Relaxed structures: Ba3SrMg8

In Ba3SrMg8, one Ba atom in 9 (next to 3 Ba, 12 Mg and 1 Sr) was replaced by K, Ca or La. All runs used one cell of 36 atoms, in which the atoms and the lattice relaxed.

Ba3SrMg8 (P3m1), relaxed in HSE06:
{"group": "P3m1", "cell": {"a": 6.638, "c": 10.576}, "sites": [["Ba", "1a", 0, 0, 0.0004], ["Ba", "1a", 0, 0, 0.6097], ["Ba", "1c", "2/3", "1/3", 0.4979], ["Mg", "1b", "1/3", "2/3", 0.0557], ["Mg", "1b", "1/3", "2/3", 0.5564], ["Mg", "3d", 0.0082, 0.5041, 0.8083], ["Mg", "3d", 0.1717, 0.3434, 0.3044], ["Sr", "1c", "2/3", "1/3", 0.1138]]}

Ba3SrMg8 (P3m1), relaxed in HSEsol:
{"group": "P3m1", "cell": {"a": 6.567, "c": 10.484}, "sites": [["Ba", "1a", 0, 0, 0.0002], ["Ba", "1a", 0, 0, 0.6093], ["Ba", "1c", "2/3", "1/3", 0.4987], ["Mg", "1b", "1/3", "2/3", 0.0556], ["Mg", "1b", "1/3", "2/3", 0.5564], ["Mg", "3d", 0.0077, 0.5038, 0.8082], ["Mg", "3d", 0.1713, 0.3426, 0.3044], ["Sr", "1c", "2/3", "1/3", 0.114]]}

K substituting for Ba (next to 3 Ba, 12 Mg and 1 Sr) in Ba3SrMg8 (P3m1), 1 in 9, relaxed in r2SCAN:
{"group": "P31m", "cell": {"a": 11.446, "c": 10.566}, "sites": [["Ba", "2b", "1/3", "2/3", 0.4985], ["Ba", "3c", 0, 0.3317, 0.6099], ["Ba", "3c", 0, 0.3347, 0.0002], ["K", "1a", 0, 0, 0.4944], ["Mg", "3c", 0, 0.5033, 0.3045], ["Mg", "3c", 0, 0.6645, 0.5568], ["Mg", "3c", 0, 0.6667, 0.0559], ["Mg", "3c", 0, 0.83, 0.8104], ["Mg", "6d", 0.1619, 0.8257, 0.3029], ["Mg", "6d", 0.1628, 0.6678, 0.8081], ["Sr", "1a", 0, 0, 0.1181], ["Sr", "2b", "1/3", "2/3", 0.1131]]}

K substituting for Ba (next to 3 Ba, 12 Mg and 1 Sr) in Ba3SrMg8 (P3m1), 1 in 9, relaxed in PBEsol:
{"group": "P31m", "cell": {"a": 11.275, "c": 10.449}, "sites": [["Ba", "2b", "1/3", "2/3", 0.5014], ["Ba", "3c", 0, 0.6652, 0.0009], ["Ba", "3c", 0, 0.6674, 0.389], ["K", "1a", 0, 0, 0.506], ["Mg", "3c", 0, 0.1687, 0.1901], ["Mg", "3c", 0, 0.3332, 0.9441], ["Mg", "3c", 0, 0.3353, 0.4433], ["Mg", "3c", 0, 0.498, 0.6952], ["Mg", "6d", 0.1643, 0.3363, 0.6969], ["Mg", "6d", 0.1647, 0.4967, 0.192], ["Sr", "1a", 0, 0, 0.882], ["Sr", "2b", "1/3", "2/3", 0.8863]]}

K substituting for Ba (next to 3 Ba, 12 Mg and 1 Sr) in Ba3SrMg8 (P3m1), 1 in 9, relaxed in HSE06:
{"group": "P31m", "cell": {"a": 11.488, "c": 10.591}, "sites": [["Ba", "2b", "1/3", "2/3", 0.4984], ["Ba", "3c", 0, 0.3307, 0.6094], ["Ba", "3c", 0, 0.3353, 0.0005], ["K", "1a", 0, 0, 0.4939], ["Mg", "3c", 0, 0.502, 0.305], ["Mg", "3c", 0, 0.6637, 0.5569], ["Mg", "3c", 0, 0.6665, 0.0558], ["Mg", "3c", 0, 0.8302, 0.8109], ["Mg", "6d", 0.1623, 0.8251, 0.3031], ["Mg", "6d", 0.1632, 0.6681, 0.8077], ["Sr", "1a", 0, 0, 0.1187], ["Sr", "2b", "1/3", "2/3", 0.1128]]}

K substituting for Ba (next to 3 Ba, 12 Mg and 1 Sr) in Ba3SrMg8 (P3m1), 1 in 9, relaxed in HSEsol:
{"group": "P31m", "cell": {"a": 11.369, "c": 10.499}, "sites": [["Ba", "2b", "1/3", "2/3", 0.5008], ["Ba", "3c", 0, 0.6645, 0.9996], ["Ba", "3c", 0, 0.668, 0.3908], ["K", "1a", 0, 0, 0.5057], ["Mg", "3c", 0, 0.1696, 0.1897], ["Mg", "3c", 0, 0.3333, 0.9443], ["Mg", "3c", 0, 0.3357, 0.4433], ["Mg", "3c", 0, 0.4977, 0.6949], ["Mg", "6d", 0.1629, 0.337, 0.6968], ["Mg", "6d", 0.1636, 0.4953, 0.1922], ["Sr", "1a", 0, 0, 0.882], ["Sr", "2b", "1/3", "2/3", 0.8868]]}

Ca substituting for Ba (next to 3 Ba, 12 Mg and 1 Sr) in Ba3SrMg8 (P3m1), 1 in 9, relaxed in r2SCAN:
{"group": "P31m", "cell": {"a": 11.389, "c": 10.52}, "sites": [["Ba", "2b", "1/3", "2/3", 0.5015], ["Ba", "3c", 0, 0.6653, 0.3903], ["Ba", "3c", 0, 0.6665, 0.9996], ["Ca", "1a", 0, 0, 0.5066], ["Mg", "3c", 0, 0.166, 0.1978], ["Mg", "3c", 0, 0.3264, 0.4438], ["Mg", "3c", 0, 0.3316, 0.9444], ["Mg", "3c", 0, 0.4911, 0.696], ["Mg", "6d", 0.1605, 0.3269, 0.6938], ["Mg", "6d", 0.1627, 0.4943, 0.191], ["Sr", "1a", 0, 0, 0.882], ["Sr", "2b", "1/3", "2/3", 0.8844]]}

Ca substituting for Ba (next to 3 Ba, 12 Mg and 1 Sr) in Ba3SrMg8 (P3m1), 1 in 9, relaxed in PBEsol:
{"group": "P31m", "cell": {"a": 11.223, "c": 10.407}, "sites": [["Ba", "2b", "1/3", "2/3", 0.4986], ["Ba", "3c", 0, 0.3338, 0.9995], ["Ba", "3c", 0, 0.3341, 0.6105], ["Ca", "1a", 0, 0, 0.4928], ["Mg", "3c", 0, 0.5058, 0.3046], ["Mg", "3c", 0, 0.6684, 0.0557], ["Mg", "3c", 0, 0.6727, 0.556], ["Mg", "3c", 0, 0.8346, 0.8026], ["Mg", "6d", 0.1624, 0.8343, 0.3061], ["Mg", "6d", 0.1644, 0.6682, 0.8085], ["Sr", "1a", 0, 0, 0.1182], ["Sr", "2b", "1/3", "2/3", 0.1163]]}

Ca substituting for Ba (next to 3 Ba, 12 Mg and 1 Sr) in Ba3SrMg8 (P3m1), 1 in 9, relaxed in HSE06:
{"group": "P31m", "cell": {"a": 11.433, "c": 10.547}, "sites": [["Ba", "2b", "1/3", "2/3", 0.5017], ["Ba", "3c", 0, 0.6663, 0.999], ["Ba", "3c", 0, 0.6667, 0.3906], ["Ca", "1a", 0, 0, 0.5067], ["Mg", "3c", 0, 0.1661, 0.1973], ["Mg", "3c", 0, 0.3271, 0.4438], ["Mg", "3c", 0, 0.3318, 0.9445], ["Mg", "3c", 0, 0.4913, 0.6955], ["Mg", "6d", 0.1609, 0.3269, 0.6937], ["Mg", "6d", 0.1631, 0.4947, 0.1915], ["Sr", "1a", 0, 0, 0.8817], ["Sr", "2b", "1/3", "2/3", 0.8849]]}

Ca substituting for Ba (next to 3 Ba, 12 Mg and 1 Sr) in Ba3SrMg8 (P3m1), 1 in 9, relaxed in HSEsol:
{"group": "P31m", "cell": {"a": 11.316, "c": 10.453}, "sites": [["Ba", "2b", "1/3", "2/3", 0.5009], ["Ba", "3c", 0, 0.6658, 0.3907], ["Ba", "3c", 0, 0.6661, 0.9992], ["Ca", "1a", 0, 0, 0.5066], ["Mg", "3c", 0, 0.1662, 0.1974], ["Mg", "3c", 0, 0.3272, 0.4438], ["Mg", "3c", 0, 0.3316, 0.9447], ["Mg", "3c", 0, 0.492, 0.6954], ["Mg", "6d", 0.1615, 0.3275, 0.6937], ["Mg", "6d", 0.1635, 0.495, 0.1915], ["Sr", "1a", 0, 0, 0.8822], ["Sr", "2b", "1/3", "2/3", 0.8847]]}

La substituting for Ba (next to 3 Ba, 12 Mg and 1 Sr) in Ba3SrMg8 (P3m1), 1 in 9, relaxed in r2SCAN:
{"group": "P31m", "cell": {"a": 11.391, "c": 10.504}, "sites": [["Ba", "2b", "1/3", "2/3", 0.5016], ["Ba", "3c", 0, 0.666, 0.391], ["Ba", "3c", 0, 0.6676, 0.0003], ["La", "1a", 0, 0, 0.5017], ["Mg", "3c", 0, 0.1662, 0.1986], ["Mg", "3c", 0, 0.3251, 0.4441], ["Mg", "3c", 0, 0.3316, 0.945], ["Mg", "3c", 0, 0.491, 0.6967], ["Mg", "6d", 0.1595, 0.3255, 0.6927], ["Mg", "6d", 0.1622, 0.4952, 0.1911], ["Sr", "1a", 0, 0, 0.8829], ["Sr", "2b", "1/3", "2/3", 0.8835]]}

La substituting for Ba (next to 3 Ba, 12 Mg and 1 Sr) in Ba3SrMg8 (P3m1), 1 in 9, relaxed in PBEsol:
{"group": "P31m", "cell": {"a": 11.216, "c": 10.39}, "sites": [["Ba", "2b", "1/3", "2/3", 0.4986], ["Ba", "3c", 0, 0.3323, 0.9986], ["Ba", "3c", 0, 0.3329, 0.6097], ["La", "1a", 0, 0, 0.4981], ["Mg", "3c", 0, 0.5058, 0.3039], ["Mg", "3c", 0, 0.6682, 0.0551], ["Mg", "3c", 0, 0.674, 0.5557], ["Mg", "3c", 0, 0.8346, 0.8015], ["Mg", "6d", 0.1611, 0.8349, 0.3073], ["Mg", "6d", 0.1637, 0.6666, 0.8083], ["Sr", "1a", 0, 0, 0.118], ["Sr", "2b", "1/3", "2/3", 0.1175]]}

La substituting for Ba (next to 3 Ba, 12 Mg and 1 Sr) in Ba3SrMg8 (P3m1), 1 in 9, relaxed in HSE06:
{"group": "P31m", "cell": {"a": 11.433, "c": 10.524}, "sites": [["Ba", "2b", "1/3", "2/3", 0.5018], ["Ba", "3c", 0, 0.6661, 0.3912], ["Ba", "3c", 0, 0.668, 0.9997], ["La", "1a", 0, 0, 0.5011], ["Mg", "3c", 0, 0.1659, 0.1993], ["Mg", "3c", 0, 0.3247, 0.4442], ["Mg", "3c", 0, 0.3315, 0.9455], ["Mg", "3c", 0, 0.4911, 0.6965], ["Mg", "6d", 0.1598, 0.325, 0.692], ["Mg", "6d", 0.1625, 0.4958, 0.1914], ["Sr", "1a", 0, 0, 0.8827], ["Sr", "2b", "1/3", "2/3", 0.884]]}

La substituting for Ba (next to 3 Ba, 12 Mg and 1 Sr) in Ba3SrMg8 (P3m1), 1 in 9, relaxed in HSEsol:
{"group": "P31m", "cell": {"a": 11.314, "c": 10.433}, "sites": [["Ba", "2b", "1/3", "2/3", 0.5012], ["Ba", "3c", 0, 0.666, 0.3918], ["Ba", "3c", 0, 0.6681, 0.0001], ["La", "1a", 0, 0, 0.5004], ["Mg", "3c", 0, 0.166, 0.1991], ["Mg", "3c", 0, 0.325, 0.4442], ["Mg", "3c", 0, 0.3316, 0.9454], ["Mg", "3c", 0, 0.4919, 0.6964], ["Mg", "6d", 0.1602, 0.3256, 0.6921], ["Mg", "6d", 0.1627, 0.496, 0.1915], ["Sr", "1a", 0, 0, 0.8826], ["Sr", "2b", "1/3", "2/3", 0.8835]]}
